Relaxed surfaces of Zr9N6Hg4 (R-3m)

Miller indices refer to the conventional cell with roughly a = 3.3 Å, c = 96.7 Å. A slab's termination, or an adsorbate's site, needn't be the most stable one. Unless it was free, the lattice is the bulk crystal's, which may come from another functional.

A (0001) slab (4 Hg, 6 N and 9 Zr atoms), relaxed in r2SCAN:
19
Lattice="3.2783 0 0 -1.6392 2.8391 0 0 0 44.8294" pbc="T T F"
Hg 0 0 7.558
Zr 0 1.893 9.908
N 1.639 0.946 11.133
Zr 0 0 12.463
N 0 1.893 13.792
Zr 1.639 0.946 15.023
Hg 0 0 17.436
Zr 0 1.893 19.853
N 1.639 0.946 21.092
Zr 0 0 22.415
N 0 1.893 23.738
Zr 1.639 0.946 24.976
Hg 0 0 27.394
Zr 0 1.893 29.806
N 1.639 0.946 31.037
Zr 0 0 32.366
N 0 1.893 33.696
Zr 1.639 0.946 34.921
Hg 0 0 37.272
